Relaxed structures from a DFT study of As substituting for Si at the Σ5 (001) twist grain boundary in diamond-cubic Si

They can include metastable forms and reference structures, such as a clean host or a free molecule. Learned potentials proposed many of the starting structures, and made any amorphous part.

A periodic cell (AsSi251, charge +1), relaxed in r2SCAN:
252
Lattice="8.6081 8.6081 0 -8.6081 8.6081 0 1.5371 -4.3035 33.903" pbc="T T T"
Si 1.142 3.512 0.177
Si 1.142 12.121 0.177
Si -6.319 10.158 0.418
Si 2.289 10.158 0.418
Si -2.649 10.709 0.688
Si 5.959 10.709 0.688
Si -1.781 5.955 0.91
Si -1.781 14.563 0.91
Si -3.615 7.39 1.306
Si 4.993 7.389 1.306
Si -7.921 8.693 1.303
Si 0.687 8.693 1.304
Si -5.448 5.953 1.697
Si 3.16 5.953 1.697
Si -4.582 10.706 1.921
Si 4.026 10.706 1.921
Si -0.911 1.555 2.188
Si -0.911 10.163 2.189
Si 0.242 3.515 2.428
Si 0.242 12.123 2.428
Si -6.94 7.288 2.922
Si 1.668 7.288 2.922
Si -1.318 5.187 3.045
Si -1.317 13.796 3.046
Si 3.609 4.064 3.057
Si -3.724 8.905 3.139
Si 4.884 8.905 3.138
Si 3.609 12.672 3.057
Si 1.776 3.25 4.251
Si -1.872 9.746 4.282
Si 6.736 9.744 4.281
Si 1.776 11.858 4.252
Si -3.234 4.717 4.359
Si 5.375 4.718 4.359
Si 0.057 6.454 4.38
Si 0.058 15.061 4.381
Si -5.38 8.112 4.458
Si 3.227 8.112 4.458
Si -6.127 9.991 5.635
Si 2.481 9.991 5.636
Si -2.543 2.939 5.689
Si -4.28 6.417 5.686
Si 4.329 6.418 5.686
Si -0.859 8.173 5.679
Si 7.75 8.173 5.68
Si -2.541 11.55 5.69
Si 0.892 4.773 5.775
Si 0.893 13.381 5.777
Si -2.59 7.329 7.035
Si 6.019 7.33 7.037
Si -4.333 10.76 7.014
Si 4.274 10.761 7.016
Si 0.834 0.483 7.057
Si -0.849 3.838 7.069
Si -5.968 5.577 7.093
Si 2.639 5.578 7.09
Si 0.833 9.092 7.057
Si -0.848 12.449 7.073
Si 3.451 3.854 8.428
Si -1.736 5.595 8.377
Si 6.874 5.599 8.382
Si -6.846 7.342 8.385
Si 1.763 7.343 8.383
Si -3.462 9.04 8.393
Si 5.146 9.04 8.395
Si 3.45 12.46 8.433
Si -0.017 2.15 8.481
Si -0.015 10.76 8.483
Si 0.014 6.461 9.702
Si 0.017 15.071 9.711
Si -1.762 1.269 9.805
Si 1.736 3.014 9.804
Si -3.449 4.759 9.757
Si 5.158 4.758 9.756
Si -5.145 8.174 9.793
Si 3.46 8.18 9.794
Si -1.762 9.873 9.802
Si 1.734 11.624 9.81
Si 2.588 1.281 11.145
Si -2.645 3.031 11.097
Si 0.85 4.772 11.11
Si -0.831 8.126 11.131
Si 7.773 8.132 11.139
Si -2.633 11.643 11.092
Si 0.846 13.38 11.12
Si -4.276 6.454 11.176
Si 4.339 6.46 11.172
Si 2.589 9.89 11.152
Si -0.895 3.849 12.408
Si -0.894 12.444 12.418
Si 0.871 0.435 12.517
Si 4.288 2.168 12.491
Si -6.068 5.667 12.5
Si 2.532 5.687 12.491
Si 0.857 9.049 12.509
Si 4.274 10.804 12.505
Si -2.48 7.228 12.551
Si 6.126 7.229 12.56
Si -3.223 9.097 13.74
Si 5.384 9.113 13.73
Si -0.103 2.145 13.797
Si 3.295 3.917 13.786
Si -0.058 10.764 13.813
Si 3.224 12.499 13.834
Si -1.796 5.351 13.939
Si 6.827 5.358 13.941
Si -6.739 7.463 13.915
Si 1.879 7.484 13.912
Si -4.885 8.301 15.048
Si -3.623 4.541 15.142
Si 3.733 8.319 15.059
As 1.318 3.446 15.152
Si 5.005 4.545 15.164
Si 1.312 12.028 15.153
Si -1.677 1.321 15.295
Si -1.665 9.929 15.272
Si -0.295 5.153 15.8
Si -0.252 13.696 15.772
Si 0.907 -1.564 16.006
Si 0.928 7.073 16.009
Si -4.034 6.506 16.278
Si 4.585 6.519 16.281
Si 5.453 2.648 16.508
Si -3.172 2.66 16.511
Si -0.686 -0.094 16.895
Si 3.622 1.207 16.879
Si -0.688 8.526 16.895
Si 3.608 9.827 16.897
Si 1.802 2.642 17.334
Si 1.774 11.263 17.289
Si -5.966 6.503 17.512
Si 2.654 6.516 17.515
Si -2.293 7.057 17.773
Si 6.317 7.057 17.791
Si 7.465 5.094 18.025
Si -1.154 5.088 18.058
Si 0.273 1.312 18.52
Si 0.288 9.928 18.52
Si 5.906 3.423 18.645
Si -2.714 3.414 18.652
Si 2.227 4.561 18.658
Si -5.109 8.31 18.721
Si 3.503 8.319 18.735
Si 2.223 13.149 18.652
Si 0.391 13.966 19.846
Si 0.393 5.361 19.861
Si -3.258 7.474 19.872
Si 5.349 7.476 19.881
Si -1.327 2.156 19.982
Si -4.63 3.889 19.966
Si 3.987 3.886 19.96
Si -1.323 10.764 19.975
Si 1.856 0.504 20.052
Si 1.85 9.108 20.058
Si 1.094 -1.376 21.221
Si 1.1 7.233 21.233
Si 2.947 2.192 21.302
Si -3.931 5.67 21.284
Si 4.677 5.668 21.285
Si -2.251 9.052 21.273
Si 6.355 9.052 21.28
Si 2.944 10.797 21.304
Si -0.482 3.83 21.382
Si -0.482 12.44 21.375
Si -0.554 -0.472 22.635
Si -5.725 6.46 22.608
Si 2.885 6.455 22.614
Si -0.557 8.136 22.637
Si 4.638 1.284 22.656
Si 1.26 3.03 22.714
Si -2.235 4.762 22.658
Si 6.374 4.758 22.656
Si 4.636 9.895 22.66
Si 1.257 11.64 22.712
Si 0.353 1.263 23.99
Si -3.115 3.027 24.006
Si 5.494 3.024 24.005
Si -6.524 4.761 24.045
Si 2.085 4.759 24.049
Si -1.394 6.457 24.037
Si 7.214 6.456 24.034
Si -4.86 8.172 23.996
Si 3.749 8.172 23.998
Si 0.352 9.873 23.989
Si -1.376 2.151 25.347
Si -1.376 10.758 25.348
Si 2.051 0.43 25.388
Si -4.813 3.879 25.405
Si 3.798 3.876 25.406
Si 0.339 5.605 25.376
Si 8.947 5.605 25.375
Si -3.135 7.311 25.359
Si 5.475 7.311 25.358
Si 2.05 9.038 25.387
Si 1.192 -1.299 26.735
Si -2.264 0.429 26.703
Si -0.518 3.876 26.724
Si 8.09 3.876 26.723
Si 1.193 7.309 26.735
Si -2.265 9.037 26.704
Si 2.908 2.156 26.764
Si -3.942 5.603 26.752
Si 4.667 5.602 26.751
Si 2.907 10.765 26.762
Si -0.552 -0.452 28.062
Si 4.647 1.28 28.104
Si 1.179 3.042 28.122
Si -2.217 4.742 28.114
Si 6.392 4.742 28.114
Si -5.682 6.457 28.074
Si 2.927 6.456 28.073
Si -0.553 8.155 28.062
Si 4.646 9.889 28.103
Si 1.179 11.65 28.121
Si 0.273 1.275 29.399
Si 0.273 9.883 29.399
Si 3.765 -0.454 29.452
Si -3.105 3.02 29.452
Si 5.504 3.02 29.452
Si -6.521 4.778 29.475
Si 2.087 4.779 29.475
Si -1.352 6.458 29.498
Si 7.256 6.458 29.498
Si 3.766 8.155 29.451
Si 2.015 0.474 30.733
Si 2.015 9.082 30.732
Si -1.414 2.116 30.809
Si 7.194 2.116 30.809
Si -4.824 3.86 30.833
Si 3.784 3.86 30.833
Si -3.146 7.245 30.823
Si 5.462 7.246 30.823
Si 0.435 -2.922 30.883
Si 0.435 5.686 30.883
Si -2.453 0.417 32.147
Si 2.856 2.149 32.132
Si -0.319 3.807 32.05
Si 8.289 3.807 32.05
Si -2.453 9.025 32.147
Si 2.856 10.757 32.132
Si -3.816 5.438 32.229
Si 4.792 5.439 32.228
Si 1.141 -1.053 32.26
Si 1.141 7.555 32.26
Si -1.968 4.601 33.376
Si 6.64 4.601 33.376
Si -0.692 -0.238 33.453
Si 4.236 0.882 33.462
Si -0.692 8.37 33.454
Si 4.236 9.49 33.462
Si 1.246 2.986 33.586
Si 1.246 11.594 33.586

A periodic cell (AsSi251, charge +1), relaxed in r2SCAN:
252
Lattice="8.6081 8.6081 0 -8.6081 8.6081 0 1.5371 -4.3035 33.903" pbc="T T T"
Si 1.141 3.513 0.18
Si 1.141 12.121 0.18
Si -6.319 10.158 0.42
Si 2.289 10.158 0.42
Si -2.649 10.708 0.689
Si 5.959 10.708 0.689
Si -1.782 5.955 0.912
Si -1.781 14.563 0.912
Si -3.615 7.389 1.308
Si 4.993 7.389 1.308
Si -7.921 8.693 1.306
Si 0.687 8.693 1.306
Si -5.448 5.953 1.699
Si 3.16 5.953 1.699
Si -4.582 10.706 1.922
Si 4.027 10.706 1.923
Si -0.911 1.555 2.191
Si -0.911 10.163 2.191
Si 0.242 3.515 2.43
Si 0.242 12.123 2.431
Si -6.941 7.287 2.925
Si 1.668 7.288 2.925
Si -1.318 5.188 3.048
Si -1.318 13.796 3.048
Si 3.609 4.064 3.059
Si -3.725 8.905 3.14
Si 4.884 8.905 3.141
Si 3.609 12.671 3.059
Si 1.776 3.25 4.254
Si -1.873 9.744 4.283
Si 6.736 9.745 4.284
Si 1.777 11.858 4.254
Si -3.234 4.717 4.361
Si 5.374 4.717 4.361
Si 0.057 6.454 4.383
Si 0.057 15.062 4.383
Si -5.38 8.112 4.46
Si 3.228 8.112 4.461
Si -6.127 9.99 5.637
Si 2.481 9.991 5.639
Si -2.542 2.94 5.691
Si -4.279 6.417 5.689
Si 4.328 6.417 5.689
Si -0.859 8.173 5.682
Si 7.75 8.172 5.682
Si -2.543 11.548 5.691
Si 0.892 4.773 5.778
Si 0.893 13.381 5.779
Si -2.59 7.328 7.039
Si 6.018 7.328 7.038
Si -4.334 10.76 7.016
Si 4.274 10.761 7.018
Si 0.834 0.483 7.059
Si -0.849 3.838 7.073
Si -5.969 5.578 7.094
Si 2.638 5.577 7.095
Si 0.833 9.091 7.06
Si -0.849 12.446 7.072
Si 3.449 3.851 8.433
Si -1.735 5.595 8.382
Si 6.873 5.595 8.38
Si -6.845 7.342 8.387
Si 1.761 7.342 8.387
Si -3.463 9.039 8.395
Si 5.146 9.04 8.396
Si 3.451 12.462 8.435
Si -0.015 2.151 8.484
Si -0.015 10.76 8.485
Si 0.015 6.457 9.709
Si 0.015 15.067 9.706
Si -1.762 1.268 9.805
Si 1.734 3.013 9.813
Si -3.45 4.76 9.762
Si 5.157 4.757 9.757
Si -5.146 8.179 9.796
Si 3.461 8.178 9.794
Si -1.763 9.874 9.804
Si 1.736 11.624 9.811
Si -2.638 3.033 11.097
Si 0.848 4.77 11.122
Si -0.835 8.126 11.132
Si 7.776 8.127 11.131
Si -2.641 11.639 11.095
Si 0.85 13.382 11.12
Si 2.588 1.279 11.156
Si -4.273 6.462 11.179
Si 4.332 6.457 11.173
Si 2.591 9.89 11.152
Si -0.893 3.836 12.416
Si -0.893 12.442 12.409
Si 0.856 0.435 12.514
Si 4.278 2.194 12.503
Si -6.065 5.671 12.504
Si 2.543 5.669 12.503
Si 6.124 7.233 12.549
Si 0.859 9.042 12.506
Si 4.281 10.8 12.501
Si -2.479 7.231 12.561
Si -3.234 9.111 13.739
Si 5.38 9.107 13.733
Si -0.059 2.154 13.813
Si 3.232 3.889 13.834
Si -0.054 10.763 13.805
Si 3.24 12.5 13.828
Si -1.777 5.359 13.941
Si 6.829 5.362 13.927
Si -6.738 7.472 13.918
Si 1.871 7.473 13.909
Si 1.315 3.421 15.148
Si -3.608 4.543 15.138
Si 4.996 4.563 15.132
Si -4.883 8.31 15.065
Si 3.721 8.318 15.05
Si 1.327 12.021 15.14
Si -1.67 1.322 15.271
Si -1.654 9.922 15.272
Si -0.234 13.694 15.733
Si -0.245 5.092 15.766
Si 0.909 -1.556 16.018
Si 0.907 7.052 16
Si -4.026 6.506 16.279
Si 4.57 6.518 16.276
Si 5.423 2.643 16.457
Si -3.158 2.656 16.502
Si -0.692 -0.082 16.895
Si 3.603 1.208 16.907
Si -0.694 8.514 16.895
Si 3.616 9.827 16.889
Si 1.771 2.647 17.283
Si 1.788 11.267 17.28
Si -5.958 6.504 17.512
Si 2.64 6.517 17.509
Si -2.291 7.049 17.785
Si 6.297 7.077 17.782
Si -1.136 5.09 18.019
Si 7.515 5.154 17.991
Si 0.284 1.318 18.52
Si 0.296 9.927 18.497
Si -2.699 3.422 18.64
As 5.904 3.448 18.64
Si 2.218 4.543 18.626
Si 2.238 13.146 18.648
Si -5.108 8.302 18.738
Si 3.491 8.32 18.727
Si 0.395 5.357 19.847
Si 0.41 13.958 19.849
Si -3.257 7.466 19.875
Si 5.342 7.487 19.878
Si -1.324 2.158 19.975
Si -4.614 3.888 19.961
Si 3.924 3.915 20.008
Si -1.279 10.754 19.991
Si 1.845 0.491 20.051
Si 1.846 9.115 20.061
Si 1.095 -1.38 21.231
Si 1.097 7.23 21.222
Si 2.936 2.166 21.314
Si -3.928 5.666 21.288
Si 4.688 5.686 21.297
Si -2.266 9.052 21.27
Si 6.357 9.058 21.278
Si 2.95 10.802 21.299
Si -0.482 3.832 21.374
Si -0.481 12.452 21.384
Si -0.558 -0.473 22.637
Si -5.723 6.453 22.611
Si 2.878 6.459 22.616
Si -0.554 8.142 22.629
Si 4.638 1.286 22.667
Si 1.253 3.034 22.717
Si -2.231 4.76 22.659
Si 6.373 4.76 22.668
Si 4.637 9.895 22.66
Si 1.265 11.638 22.712
Si 0.352 1.262 23.992
Si -3.114 3.027 24.007
Si 5.493 3.026 24.014
Si -1.396 6.462 24.033
Si 7.215 6.46 24.042
Si -4.861 8.168 23.999
Si 3.75 8.174 23.998
Si 0.352 9.874 23.989
Si -6.525 4.761 24.05
Si 2.084 4.76 24.051
Si -1.376 2.151 25.349
Si 2.05 0.43 25.39
Si -4.811 3.877 25.407
Si 3.795 3.879 25.412
Si 0.337 5.609 25.375
Si 8.948 5.605 25.38
Si -3.134 7.311 25.361
Si 5.473 7.311 25.362
Si 2.05 9.038 25.388
Si -1.374 10.758 25.351
Si 1.193 -1.299 26.738
Si -2.264 0.43 26.706
Si -0.519 3.879 26.723
Si 8.09 3.877 26.727
Si 1.192 7.31 26.736
Si -2.265 9.037 26.706
Si 2.907 2.156 26.766
Si -3.943 5.602 26.753
Si 4.666 5.604 26.756
Si 2.908 10.764 26.765
Si -0.552 -0.452 28.065
Si 4.646 1.281 28.107
Si 1.178 3.044 28.123
Si -2.217 4.743 28.116
Si 6.392 4.743 28.118
Si -5.682 6.457 28.076
Si 2.925 6.458 28.076
Si -0.553 8.155 28.065
Si 4.646 9.889 28.106
Si 1.18 11.649 28.124
Si 0.273 1.276 29.401
Si 0.273 9.883 29.401
Si 3.766 -0.453 29.454
Si -3.105 3.02 29.454
Si 5.503 3.02 29.455
Si -6.521 4.779 29.478
Si 2.087 4.779 29.477
Si -1.352 6.458 29.5
Si 7.256 6.459 29.501
Si 3.766 8.155 29.454
Si 2.014 0.475 30.734
Si 2.014 9.082 30.735
Si -1.414 2.116 30.811
Si 7.194 2.116 30.812
Si -4.824 3.86 30.835
Si 3.784 3.86 30.835
Si -3.146 7.246 30.826
Si 5.462 7.246 30.826
Si 0.435 -2.922 30.885
Si 0.435 5.686 30.885
Si -2.453 0.417 32.149
Si 2.856 2.149 32.134
Si -0.319 3.807 32.053
Si 8.29 3.807 32.053
Si -2.453 9.025 32.149
Si 2.856 10.757 32.135
Si -3.816 5.438 32.231
Si 4.792 5.439 32.231
Si 1.141 -1.052 32.263
Si 1.141 7.555 32.263
Si -1.968 4.601 33.378
Si 6.64 4.601 33.379
Si -0.692 -0.238 33.456
Si 4.236 0.883 33.464
Si -0.692 8.37 33.456
Si 4.236 9.49 33.464
Si 1.245 2.986 33.588
Si 1.245 11.594 33.588

A periodic cell (AsSi251, charge +1), relaxed in r2SCAN:
252
Lattice="8.6081 8.6081 0 -8.6081 8.6081 0 1.5371 -4.3035 33.903" pbc="T T T"
Si 1.139 3.513 0.179
Si 1.139 12.122 0.179
Si -6.321 10.159 0.418
Si 2.287 10.159 0.419
Si -2.651 10.709 0.687
Si 5.957 10.709 0.687
Si -1.784 5.956 0.91
Si -1.784 14.563 0.91
Si -3.618 7.39 1.306
Si 4.991 7.39 1.306
Si -7.923 8.694 1.304
Si 0.685 8.694 1.304
Si -5.451 5.954 1.697
Si 3.158 5.954 1.697
Si -4.584 10.707 1.92
Si 4.024 10.707 1.92
Si -0.913 1.556 2.189
Si -0.913 10.163 2.189
Si 0.239 3.515 2.429
Si 0.239 12.124 2.429
Si -6.943 7.288 2.923
Si 1.665 7.288 2.923
Si -1.32 5.188 3.046
Si -1.32 13.796 3.046
Si 3.607 4.064 3.057
Si -3.727 8.906 3.139
Si 4.881 8.906 3.139
Si 3.607 12.672 3.057
Si 1.774 3.251 4.252
Si -1.875 9.745 4.282
Si 6.733 9.745 4.282
Si 1.774 11.859 4.252
Si -3.237 4.718 4.359
Si 5.371 4.718 4.36
Si 0.055 6.455 4.381
Si 0.055 15.063 4.381
Si -5.383 8.113 4.459
Si 3.225 8.113 4.459
Si -6.13 9.991 5.636
Si 2.479 9.991 5.636
Si -2.545 2.941 5.689
Si -4.282 6.418 5.687
Si 4.326 6.418 5.687
Si -0.861 8.173 5.68
Si 7.747 8.173 5.681
Si -2.545 11.549 5.689
Si 0.89 4.774 5.776
Si 0.89 13.382 5.777
Si -2.593 7.329 7.037
Si 6.015 7.33 7.037
Si -4.336 10.761 7.015
Si 4.272 10.761 7.016
Si 0.831 0.484 7.058
Si -0.851 3.839 7.071
Si -5.971 5.578 7.093
Si 2.636 5.578 7.093
Si 0.831 9.092 7.057
Si -0.851 12.447 7.071
Si 3.447 3.853 8.431
Si -1.738 5.596 8.379
Si 6.87 5.596 8.379
Si -6.849 7.343 8.384
Si 1.759 7.344 8.384
Si -3.465 9.04 8.394
Si 5.143 9.041 8.395
Si 3.447 12.461 8.432
Si -0.018 2.152 8.483
Si -0.018 10.76 8.483
Si 0.012 6.46 9.705
Si 0.013 15.068 9.705
Si -1.765 1.269 9.804
Si 1.732 3.016 9.809
Si -3.452 4.758 9.758
Si 5.155 4.759 9.756
Si -5.149 8.179 9.793
Si 3.458 8.18 9.794
Si -1.765 9.876 9.803
Si 1.732 11.623 9.81
Si -2.642 3.033 11.098
Si 0.845 4.773 11.117
Si -0.836 8.127 11.131
Si 7.773 8.128 11.13
Si -2.642 11.642 11.095
Si 0.846 13.381 11.117
Si 2.587 1.282 11.151
Si -4.277 6.458 11.173
Si 4.33 6.459 11.172
Si 2.586 9.89 11.153
Si -0.894 3.837 12.414
Si -0.895 12.445 12.411
Si 0.856 0.439 12.509
Si 4.276 2.193 12.499
Si -6.068 5.669 12.499
Si 2.539 5.671 12.498
Si 6.123 7.232 12.549
Si 0.854 9.046 12.511
Si 4.275 10.802 12.502
Si -2.483 7.228 12.553
Si -3.232 9.107 13.729
Si 5.376 9.107 13.731
Si -0.059 2.156 13.811
Si 3.232 3.893 13.826
Si -0.061 10.766 13.81
Si 3.231 12.502 13.831
Si -1.782 5.359 13.938
Si 6.83 5.364 13.931
Si -6.737 7.474 13.907
Si 1.87 7.473 13.91
Si 1.317 3.426 15.143
Si -3.613 4.545 15.136
Si 4.997 4.551 15.125
Si -4.881 8.306 15.052
Si 3.72 8.315 15.052
Si 1.315 12.032 15.145
Si -1.672 1.325 15.267
Si -1.669 9.924 15.268
Si -0.245 5.094 15.761
Si -0.24 13.712 15.75
Si 0.914 -1.547 16.004
Si 0.908 7.053 16.004
Si -4.025 6.508 16.278
Si 4.58 6.511 16.267
Si -3.163 2.657 16.497
Si 5.43 2.655 16.477
Si -0.69 -0.081 16.883
Si 3.612 1.21 16.888
Si -0.691 8.523 16.893
Si 3.608 9.831 16.885
Si 1.774 2.637 17.275
Si 1.777 11.27 17.282
Si -5.96 6.51 17.508
Si 2.653 6.518 17.505
Si -2.286 7.052 17.782
Si 6.312 7.064 17.769
Si -1.136 5.086 18.013
Si 7.49 5.122 18.01
Si 0.276 1.32 18.511
Si 0.285 9.935 18.507
Si -2.705 3.422 18.636
Si 5.98 3.404 18.597
Si 2.18 4.547 18.619
Si 2.231 13.153 18.646
Si -5.097 8.31 18.723
Si 3.49 8.325 18.723
Si 0.403 13.972 19.842
As 3.99 3.878 19.95
Si 0.382 5.361 19.859
Si -3.256 7.467 19.873
Si 5.346 7.49 19.856
Si 1.846 0.489 20.031
Si -1.332 2.153 19.968
Si -4.62 3.89 19.956
Si -1.314 10.758 19.992
Si 1.844 9.117 20.053
Si 1.1 -1.379 21.23
Si 1.091 7.238 21.221
Si 2.906 2.141 21.347
Si -3.932 5.668 21.283
Si 4.694 5.708 21.303
Si -2.253 9.044 21.272
Si 6.352 9.053 21.277
Si 2.946 10.803 21.296
Si -0.5 3.828 21.373
Si -0.473 12.448 21.372
Si -0.556 -0.472 22.63
Si -5.722 6.455 22.61
Si 2.868 6.458 22.611
Si -0.557 8.137 22.639
Si 4.652 1.286 22.664
Si 1.235 3.049 22.724
Si -2.242 4.762 22.66
Si 6.382 4.75 22.657
Si 4.633 9.896 22.655
Si 1.263 11.641 22.711
Si 0.349 1.259 23.991
Si -3.118 3.026 24.006
Si 5.492 3.029 24.013
Si -6.524 4.761 24.048
Si -1.397 6.458 24.037
Si 7.21 6.461 24.033
Si -4.866 8.172 23.997
Si 3.752 8.173 23.993
Si 0.353 9.875 23.987
Si 2.083 4.764 24.057
Si -1.379 2.153 25.348
Si -1.374 10.758 25.349
Si 2.049 0.431 25.39
Si -4.814 3.878 25.407
Si 3.795 3.879 25.412
Si 0.334 5.609 25.38
Si 8.944 5.604 25.373
Si -3.135 7.315 25.359
Si 5.472 7.312 25.359
Si 2.049 9.036 25.385
Si 1.188 -1.299 26.734
Si -2.265 0.43 26.704
Si -0.52 3.877 26.725
Si 8.088 3.878 26.725
Si 1.191 7.312 26.737
Si -2.267 9.039 26.705
Si 2.905 2.157 26.767
Si -3.945 5.605 26.751
Si 4.665 5.605 26.755
Si 2.907 10.763 26.762
Si -0.555 -0.452 28.063
Si 4.645 1.282 28.106
Si 1.176 3.043 28.124
Si -2.219 4.745 28.114
Si 6.39 4.743 28.116
Si -5.686 6.457 28.073
Si 2.924 6.458 28.076
Si -0.554 8.157 28.064
Si 4.645 9.89 28.104
Si 1.178 11.649 28.121
Si 0.271 1.276 29.4
Si 0.271 9.885 29.4
Si 3.762 -0.453 29.452
Si -3.107 3.022 29.452
Si 5.501 3.021 29.454
Si -6.523 4.778 29.475
Si 2.085 4.78 29.477
Si -1.354 6.46 29.499
Si 7.254 6.459 29.5
Si 3.765 8.156 29.453
Si 2.012 0.475 30.733
Si 2.013 9.083 30.733
Si -1.416 2.117 30.809
Si 7.192 2.117 30.811
Si -4.826 3.86 30.833
Si 3.782 3.861 30.835
Si -3.149 7.246 30.823
Si 5.46 7.246 30.825
Si 0.433 -2.922 30.883
Si 0.433 5.688 30.884
Si -2.455 0.418 32.147
Si 2.854 2.149 32.133
Si -0.321 3.808 32.051
Si 8.287 3.808 32.051
Si -2.456 9.026 32.147
Si 2.854 10.758 32.133
Si -3.819 5.439 32.229
Si 4.79 5.439 32.23
Si 1.139 -1.052 32.261
Si 1.139 7.557 32.261
Si -1.97 4.601 33.377
Si 6.638 4.602 33.377
Si -0.694 -0.237 33.454
Si 4.233 0.883 33.463
Si -0.695 8.371 33.454
Si 4.234 9.491 33.463
Si 1.243 2.987 33.587
Si 1.243 11.595 33.587
